Relaxed structures from a DFT study of the As vacancy at the Ga core of the 90° Shockley partial in GaAs (F-43m)

They can include metastable forms and reference structures, such as a clean host or a free molecule. Learned potentials proposed many of the starting structures, and made any amorphous part.

The defect in the dipole's cell (As287Ga288, net moment 1 μB), relaxed in r2SCAN:
575
Lattice="19.6274 -19.6999 0.0151 21.968 19.6999 -0.0305 0 0 16.0337" pbc="T T T"
As 20.45 -16.822 0.035
Ga 22.736 -15.99 0.037
As 15.684 -13.538 0.025
As 22.629 -13.532 0.019
Ga 18.004 -12.714 0.023
Ga 24.904 -12.658 0.013
As 10.983 -10.261 0.032
As 17.972 -10.252 0.014
As 24.879 -10.219 0.001
Ga 13.319 -9.438 0.007
Ga 20.291 -9.433 0.009
As 20.326 -6.974 0.002
Ga 29.513 -6.193 0.005
Ga 8.646 -6.092 0.035
Ga 15.713 -6.15 0.001
As 36.239 -3.786 -0.008
As 29.569 -3.738 -0.007
As 8.579 -3.573 0.047
Ga 3.846 -2.853 0.04
As 35.453 2.82 0.019
As 7.621 2.901 0.024
Ga 37.765 3.703 0.008
As 16.675 6.149 -0.008
As 30.601 6.098 0.026
As 23.58 6.171 -0.007
Ga 32.94 6.945 0.008
Ga 18.976 6.975 -0.01
Ga 25.916 6.985 -0.001
As 19.015 9.427 -0.002
As 25.962 9.454 0.002
Ga 14.437 10.217 0.014
Ga 21.317 10.26 -0.004
Ga 28.293 10.28 0.015
As 21.293 12.717 -0.001
As 28.283 12.762 0.007
Ga 16.697 13.475 -0.01
Ga 23.598 13.547 0
As 23.507 16.003 0
Ga 18.863 16.801 -0.006
As 3.528 -0.403 0.108
Ga 1.176 0.425 0.055
Ga 13.528 0.531 0.15
Ga 30.593 3.608 0.066
As 14.413 12.653 0.053
Ga 31.885 -3.013 0.185
Ga 8.464 0.526 0.28
As 32.444 -0.625 0.683
Ga 11.049 0.511 1.093
As 34.718 -0.612 1.768
As 28.771 -0.472 1.914
As 15.019 -0.369 1.947
Ga 24.31 0.428 1.918
As 10.929 2.914 1.895
Ga 8.701 7.028 1.95
As 16.99 -16.821 2.034
Ga 19.292 -15.988 2.036
As 19.173 -13.535 2.025
As 26.043 -13.48 2.002
Ga 14.472 -12.758 2.029
Ga 21.477 -12.713 2.02
As 14.47 -10.274 2.021
As 21.441 -10.257 2.011
As 28.308 -10.245 1.986
Ga 30.619 -9.501 1.992
Ga 9.816 -9.41 2.041
Ga 16.803 -9.442 2.02
Ga 23.74 -9.423 2.009
As 30.61 -7.077 1.996
As 16.845 -6.971 2.019
As 23.769 -6.973 2
As 9.834 -6.912 2.042
Ga 19.181 -6.152 2.007
Ga 26.076 -6.168 1.992
Ga 12.199 -6.147 1.992
As 5.067 -3.653 2.046
As 12.309 -3.659 1.989
As 19.302 -3.692 2.007
As 26.165 -3.713 1.982
Ga 35.112 -3.03 2.012
Ga 21.638 -2.855 1.988
Ga 28.472 -2.929 1.992
Ga 14.716 -2.804 1.975
As 21.947 -0.407 1.968
Ga 17.362 0.415 1.974
Ga 39.292 0.425 2.002
As 4.248 2.88 2.025
As 17.673 2.862 1.985
As 24.624 2.874 1.975
Ga 34.156 3.559 2.016
Ga 19.988 3.697 1.986
Ga 27.004 3.663 1.986
Ga 6.489 3.786 1.992
Ga 13.178 3.787 1.951
As 27.084 6.136 1.996
As 34.101 6.064 2.005
As 13.253 6.212 1.988
As 20.111 6.153 1.994
Ga 29.434 6.936 2.036
Ga 15.557 6.974 1.996
Ga 22.426 6.987 1.996
As 15.577 9.412 2.013
As 22.474 9.446 2.001
As 29.462 9.427 2.019
Ga 17.867 10.241 2.004
Ga 24.792 10.276 2.005
As 17.835 12.69 2.008
As 24.779 12.739 2.006
Ga 20.122 13.525 2.002
Ga 27.099 13.584 2.018
As 20.018 15.979 1.999
Ga 22.3 16.819 1.997
As 21.992 19.277 2.003
Ga 32.898 -6.301 2.1
Ga 7.377 -2.736 2.12
Ga 4.715 0.44 2.087
As 31.704 2.766 2.12
As 32.86 -3.874 2.211
As 7.115 -0.288 2.204
Ga 31.027 0.383 2.394
As 11.601 -0.342 3.533
As 38.087 -0.432 3.943
Ga 27.643 0.395 3.887
Ga 35.693 0.4 3.935
As 14.251 2.862 3.942
Ga 9.833 3.8 3.929
As 9.839 6.231 3.941
As 20.442 -16.826 4.04
Ga 22.729 -15.992 4.041
As 15.676 -13.552 4.03
As 22.618 -13.541 4.026
Ga 17.998 -12.725 4.026
Ga 24.903 -12.707 4.02
As 10.983 -10.275 4.039
As 17.972 -10.264 4.019
As 24.862 -10.264 4.011
Ga 27.159 -9.471 3.996
Ga 13.312 -9.424 4.027
Ga 20.289 -9.441 4.014
As 20.327 -6.983 4.006
As 27.158 -7.04 3.997
As 13.345 -6.938 4.025
Ga 29.469 -6.331 3.999
Ga 15.692 -6.116 4.02
Ga 22.639 -6.148 4
As 29.459 -3.919 3.981
As 36.231 -3.759 4.045
As 22.753 -3.694 3.989
As 15.781 -3.647 4.028
Ga 3.801 -2.867 4.034
Ga 25.069 -2.874 3.982
Ga 18.157 -2.848 4.007
Ga 11.138 -2.719 3.96
As 3.476 -0.412 4.029
As 18.44 -0.4 4.014
As 25.335 -0.421 3.955
Ga 1.146 0.419 4.019
Ga 13.921 0.395 3.973
Ga 20.812 0.423 3.985
As 28.143 2.823 4.012
As 35.415 2.848 4.01
As 21.127 2.871 3.984
As 7.553 3.005 4.017
Ga 16.55 3.681 3.987
Ga 23.468 3.699 3.982
Ga 37.752 3.687 3.997
As 16.667 6.136 4
As 23.585 6.161 3.993
Ga 32.94 6.929 4.019
Ga 12.13 7.013 3.99
Ga 18.968 6.964 3.998
Ga 25.92 6.98 3.998
As 12.13 9.439 3.997
As 19.007 9.418 4.005
As 25.968 9.452 4.004
Ga 14.439 10.195 4.026
Ga 21.308 10.253 4.005
Ga 28.299 10.29 4.017
As 21.278 12.709 4.007
As 28.308 12.776 4.014
Ga 16.688 13.492 4.02
Ga 23.58 13.535 4.005
As 23.473 15.99 4.002
Ga 18.853 16.815 3.996
Ga 8.669 -6.018 4.052
As 8.694 -3.512 4.067
Ga 30.569 3.607 4.117
As 30.592 6.094 4.067
As 14.424 12.621 4.066
Ga 31.674 -3.046 4.209
Ga 8.028 0.613 4.335
As 31.145 -0.64 4.685
Ga 10.264 0.6 5.33
As 28.853 -0.631 5.742
As 10.929 2.916 5.907
As 16.956 -16.831 6.038
Ga 19.265 -16.002 6.038
As 19.158 -13.545 6.035
As 26.037 -13.495 6.036
Ga 14.51 -12.723 6.039
Ga 21.463 -12.722 6.029
As 14.492 -10.255 6.026
As 21.428 -10.266 6.021
As 28.308 -10.261 5.998
Ga 30.611 -9.483 6.018
Ga 9.818 -9.41 6.043
Ga 16.819 -9.432 6.022
Ga 23.727 -9.435 6.011
As 30.603 -7.058 6.026
As 16.858 -6.969 6.011
As 23.75 -6.987 6.007
As 9.829 -6.916 6.045
Ga 19.19 -6.151 6.009
Ga 26.057 -6.2 6.002
Ga 12.169 -6.059 6.021
As 26.118 -3.754 5.994
As 5 -3.707 6.032
As 19.312 -3.695 5.996
As 12.223 -3.568 6.014
Ga 28.42 -3.034 5.967
Ga 21.646 -2.859 5.995
Ga 35.067 -2.921 6.036
Ga 7.296 -2.814 6.044
Ga 14.629 -2.781 6.046
As 34.762 -0.463 5.987
As 21.948 -0.411 5.981
Ga 17.277 0.423 6.028
Ga 24.277 0.436 5.973
Ga 39.244 0.411 5.969
As 4.225 2.878 6.037
As 17.673 2.865 5.994
As 24.605 2.88 5.994
Ga 13.213 3.722 5.957
Ga 19.995 3.689 5.989
Ga 26.97 3.69 5.991
Ga 6.482 3.768 6.039
As 20.113 6.148 6
As 34.154 6.139 6.023
As 13.251 6.167 5.98
As 27.072 6.153 6.009
Ga 8.703 7.003 5.963
Ga 15.549 6.966 6.006
Ga 22.427 6.974 5.998
Ga 29.419 6.961 6.048
As 15.573 9.406 6.03
As 22.466 9.432 6.006
As 29.456 9.44 6.028
Ga 17.866 10.234 6.009
Ga 24.782 10.251 6.008
As 17.836 12.681 6.017
As 24.752 12.71 6.008
Ga 20.117 13.534 6.009
Ga 27.065 13.539 6.01
As 20.01 15.99 6.006
Ga 22.293 16.826 6.005
As 21.981 19.284 5.986
Ga 32.899 -6.285 6.077
As 32.858 -3.859 6.148
As 6.731 -0.41 6.136
As 14.871 -0.328 6.118
Ga 4.46 0.416 6.086
As 31.897 2.827 6.127
Ga 34.234 3.672 6.053
Ga 32.475 0.429 6.411
As 10.184 -0.403 7.627
Ga 10.813 -2.785 7.925
As 25.479 -0.417 7.918
Ga 27.883 0.409 7.875
Ga 9.863 3.77 7.927
As 20.423 -16.829 8.046
Ga 22.706 -15.993 8.042
As 15.682 -13.547 8.047
As 22.616 -13.538 8.034
Ga 18 -12.719 8.043
Ga 24.892 -12.67 8.021
As 10.982 -10.266 8.05
As 17.971 -10.256 8.032
As 24.869 -10.232 8.017
Ga 13.314 -9.428 8.026
Ga 20.289 -9.435 8.027
Ga 27.175 -9.445 8.001
As 13.357 -6.951 7.997
As 20.324 -6.975 8.019
As 27.186 -7.004 8.008
Ga 29.488 -6.223 8.023
Ga 8.592 -6.129 8.046
Ga 15.704 -6.142 8.013
Ga 22.639 -6.145 8.013
As 29.523 -3.783 8.008
As 36.219 -3.762 8.029
As 8.506 -3.671 8.047
As 15.827 -3.684 7.997
As 22.757 -3.686 8.004
Ga 3.807 -2.872 8.046
Ga 18.187 -2.863 8.002
Ga 25.078 -2.86 7.996
As 18.508 -0.419 7.973
As 38.225 -0.431 8.013
Ga 20.833 0.425 7.974
Ga 35.888 0.351 8.011
As 35.443 2.81 8.039
As 7.62 2.887 8.016
As 21.127 2.873 7.997
As 28.179 2.851 7.972
As 14.35 3.014 7.991
Ga 23.462 3.706 7.998
Ga 37.751 3.691 8.03
Ga 16.635 3.761 8.002
As 30.599 6.096 8.047
As 9.841 6.203 7.96
As 16.707 6.193 8.01
As 23.576 6.161 8.008
Ga 32.941 6.94 8.031
Ga 12.137 6.988 7.983
Ga 19.001 6.999 8.006
Ga 25.909 6.97 8.016
As 12.135 9.416 7.995
As 19.022 9.444 8.015
As 25.946 9.432 8.018
Ga 14.431 10.219 8.033
Ga 21.32 10.267 8.011
Ga 28.272 10.25 8.033
As 21.283 12.72 8.013
As 28.247 12.716 8.021
Ga 16.684 13.497 8.015
Ga 23.584 13.54 8.013
As 23.476 15.994 8.011
Ga 18.849 16.809 8.015
As 3.432 -0.424 8.114
Ga 1.101 0.412 8.061
Ga 7.907 0.412 8.087
Ga 30.59 3.607 8.091
As 14.404 12.656 8.075
Ga 31.811 -3.009 8.179
Ga 13.907 0.63 8.226
As 32.294 -0.657 8.584
Ga 11.67 0.608 9.24
As 12.246 -3.583 9.876
As 34.689 -0.525 9.934
Ga 24.31 0.427 9.936
As 10.958 2.915 9.919
As 19.173 -13.539 10.045
As 26.038 -13.489 10.008
Ga 14.471 -12.758 10.049
Ga 21.475 -12.717 10.04
As 14.47 -10.271 10.035
As 21.439 -10.26 10.029
As 28.309 -10.255 10.001
Ga 30.619 -9.497 10.009
Ga 16.803 -9.439 10.036
Ga 23.737 -9.426 10.025
As 30.613 -7.074 10.013
As 16.843 -6.969 10.03
As 23.763 -6.975 10.017
As 9.833 -6.909 10.04
Ga 19.179 -6.15 10.023
Ga 26.069 -6.17 10.008
Ga 12.179 -6.066 9.964
As 19.304 -3.689 10.017
As 26.155 -3.716 10.003
Ga 21.64 -2.851 10.005
Ga 28.46 -2.934 10.009
Ga 35.114 -2.922 10.045
Ga 14.69 -2.81 9.983
As 28.743 -0.476 9.956
As 15.218 -0.399 10.019
As 21.947 -0.403 9.983
Ga 17.505 0.417 10.015
Ga 39.311 0.417 10.035
As 4.226 2.873 10.027
As 17.707 2.874 10.005
As 24.624 2.874 9.995
Ga 34.171 3.545 10.048
Ga 20.012 3.705 10.008
Ga 27.004 3.662 10.005
Ga 6.467 3.776 9.976
Ga 13.201 3.821 9.975
As 27.084 6.135 10.015
As 34.103 6.056 10.028
As 13.267 6.239 10.006
As 20.124 6.159 10.011
Ga 8.7 7.014 9.955
Ga 15.572 6.993 10.015
Ga 22.433 6.989 10.014
As 15.582 9.427 10.032
As 22.472 9.447 10.017
As 29.462 9.424 10.037
Ga 17.872 10.254 10.02
Ga 24.787 10.27 10.021
As 17.837 12.7 10.023
As 24.764 12.73 10.021
Ga 20.124 13.533 10.021
Ga 27.08 13.563 10.026
As 20.021 15.983 10.016
Ga 22.302 16.821 10.021
As 16.987 -16.828 10.056
Ga 19.286 -15.995 10.058
Ga 9.817 -9.404 10.055
Ga 32.894 -6.261 10.116
As 5.025 -3.677 10.059
Ga 7.337 -2.807 10.079
Ga 4.62 0.425 10.09
As 31.712 2.748 10.134
Ga 29.436 6.933 10.058
As 22.015 19.28 10.054
As 32.865 -3.834 10.202
As 6.985 -0.356 10.198
Ga 31.019 0.361 10.372
As 11.846 -0.422 11.544
Ga 11.143 -2.775 11.912
Ga 27.625 0.4 11.916
Ga 35.836 0.399 11.915
As 15.687 -13.544 12.047
As 22.624 -13.545 12.046
Ga 18.004 -12.719 12.045
Ga 24.907 -12.709 12.033
As 17.975 -10.259 12.035
As 24.866 -10.265 12.025
Ga 27.16 -9.465 12.005
Ga 13.308 -9.407 12.032
Ga 20.292 -9.437 12.031
As 20.327 -6.98 12.023
As 27.16 -7.035 12.011
As 13.337 -6.913 11.997
Ga 29.471 -6.323 12.013
Ga 15.693 -6.117 12.033
Ga 22.638 -6.146 12.018
Ga 8.676 -6.018 12.046
As 29.467 -3.912 11.997
As 36.248 -3.752 12.044
As 15.791 -3.651 12.025
As 22.752 -3.692 12.01
As 8.695 -3.503 12.048
Ga 25.068 -2.873 12.005
Ga 18.169 -2.846 12.019
As 25.321 -0.42 11.984
As 38.195 -0.429 12.021
Ga 14.11 0.41 12.018
Ga 20.851 0.426 12.025
As 28.143 2.823 12.032
As 35.442 2.843 12.043
As 14.278 2.879 11.96
As 21.137 2.876 12.012
As 7.535 3.048 12.021
Ga 16.575 3.694 12.003
Ga 23.475 3.705 12.004
Ga 37.761 3.697 12.022
Ga 9.834 3.829 11.952
As 16.68 6.146 12.016
As 23.59 6.167 12.013
As 9.849 6.251 11.96
Ga 32.942 6.931 12.034
Ga 12.144 7.028 12.008
Ga 18.98 6.972 12.014
Ga 25.924 6.987 12.016
As 19.015 9.424 12.019
As 12.133 9.452 12.016
As 25.971 9.459 12.021
Ga 14.442 10.212 12.043
Ga 21.315 10.261 12.022
Ga 28.303 10.297 12.031
As 21.287 12.716 12.024
As 28.312 12.785 12.025
Ga 16.695 13.503 12.034
Ga 23.59 13.545 12.026
As 23.491 16.001 12.026
Ga 18.874 16.818 12.023
As 20.454 -16.827 12.063
Ga 22.741 -15.998 12.063
As 10.983 -10.27 12.053
Ga 3.823 -2.858 12.066
As 3.559 -0.397 12.129
As 18.499 -0.402 12.073
Ga 1.203 0.422 12.075
Ga 30.578 3.588 12.13
As 30.597 6.084 12.087
As 14.427 12.64 12.077
Ga 31.685 -3.036 12.211
Ga 7.936 0.643 12.24
As 31.174 -0.633 12.721
Ga 10.277 0.872 12.746
As 28.868 -0.617 13.756
As 34.834 -0.464 13.95
Ga 14.512 -12.714 14.048
Ga 21.474 -12.718 14.049
As 21.435 -10.262 14.038
As 14.49 -10.245 14.032
As 28.312 -10.236 14.01
Ga 30.618 -9.469 14.037
Ga 16.82 -9.43 14.037
Ga 23.734 -9.432 14.027
As 16.858 -6.969 14.026
As 23.757 -6.984 14.023
As 30.612 -7.041 14.041
Ga 19.19 -6.151 14.027
Ga 26.064 -6.193 14.018
Ga 12.19 -6.099 14.024
As 19.313 -3.696 14.016
As 26.133 -3.748 14.014
As 12.279 -3.575 13.981
Ga 28.437 -3.017 13.982
Ga 21.647 -2.859 14.016
Ga 35.098 -2.927 14.033
Ga 7.377 -2.738 14.038
As 21.955 -0.411 14.025
Ga 24.277 0.441 14.005
Ga 39.333 0.425 14.007
As 10.915 2.902 13.962
As 17.669 2.865 14.018
As 24.609 2.885 14.016
Ga 13.209 3.712 13.972
Ga 19.994 3.694 14.013
Ga 26.972 3.697 14.008
As 34.157 6.146 14.04
As 13.25 6.161 13.995
As 20.115 6.152 14.019
As 27.074 6.161 14.027
Ga 8.705 7.032 13.978
Ga 15.548 6.96 14.021
Ga 22.431 6.984 14.018
As 15.575 9.403 14.043
As 22.477 9.445 14.024
As 29.46 9.448 14.043
Ga 17.87 10.228 14.024
Ga 24.796 10.272 14.026
As 17.847 12.674 14.026
As 24.781 12.737 14.028
Ga 20.129 13.53 14.03
Ga 27.1 13.58 14.026
As 20.032 15.984 14.027
Ga 22.315 16.825 14.033
As 22.047 19.286 14.038
As 16.979 -16.825 14.061
Ga 19.285 -15.994 14.063
As 19.169 -13.538 14.053
As 26.047 -13.476 14.056
Ga 9.821 -9.408 14.058
As 9.837 -6.904 14.052
Ga 32.91 -6.272 14.093
As 5.068 -3.657 14.06
Ga 14.695 -2.774 14.053
Ga 17.298 0.424 14.073
As 4.255 2.878 14.062
Ga 34.25 3.681 14.06
Ga 6.496 3.79 14.076
Ga 29.423 6.963 14.062
As 32.879 -3.841 14.156
As 14.888 -0.328 14.188
Ga 4.676 0.433 14.168
As 31.918 2.814 14.151
As 7.063 -0.309 14.315
Ga 32.585 0.427 14.42
As 25.485 -0.417 15.938
Ga 27.884 0.415 15.882
Ga 35.942 0.379 15.929
Ga 27.185 -9.424 16.019
As 13.364 -6.96 16.019
As 27.206 -6.98 16.024
Ga 22.643 -6.147 16.03
As 15.836 -3.693 16.022
As 22.761 -3.688 16.022
Ga 11.003 -3.225 16.026
Ga 18.192 -2.867 16.024
Ga 25.082 -2.859 16.011
As 18.491 -0.421 16.023
As 38.251 -0.434 16.014
Ga 20.82 0.427 16.009
As 14.264 2.907 16.006
As 21.124 2.875 16.019
As 28.181 2.854 15.986
Ga 16.564 3.701 16.02
Ga 23.462 3.713 16.017
Ga 9.824 3.839 15.984
As 9.849 6.254 15.971
Ga 12.151 6.998 16
As 12.142 9.424 16.011
